Relaxed surfaces of ThCuSe (P4/nmm)

Miller indices refer to the conventional cell with roughly a = 4.1 Å, c = 8.5 Å. A slab's termination, or an adsorbate's site, needn't be the most stable one. Unless it was free, the lattice is the bulk crystal's, which may come from another functional.

A (001) slab (2 Cu, 2 Se and 2 Th atoms, net moment 1 μB), relaxed in r2SCAN:
6
Lattice="4.0141 0 0 0 4.0141 0 0 0 21.9818" pbc="T T F"
Se 3.011 3.011 7.703
Th 1.004 1.004 8.814
Cu 3.011 1.004 10.991
Cu 1.004 3.011 10.991
Th 3.011 3.011 13.168
Se 1.004 1.004 14.278

A (001) slab with H added as an adsorbate (4 Cu, 1 H, 4 Se and 4 Th atoms, net moment 1.7 μB), relaxed in r2SCAN with the first 8 atoms held:
13
Lattice="4.0141 4.0141 0 -4.0141 4.0141 0 0 0 21.9818" pbc="T T F"
Se -1.004 3.011 6.453
Se 3.011 3.011 6.453
Th 1.004 1.004 7.564
Th 1.004 5.018 7.564
Cu -1.004 1.004 9.741
Cu -3.011 3.011 9.741
Cu 1.004 3.011 9.741
Cu -1.004 5.018 9.741
H 2.998 5.018 11.336
Th -1.012 3.034 12.03
Th -1.012 7.001 12.03
Se -2.984 5.018 13.189
Se 0.965 5.018 13.188
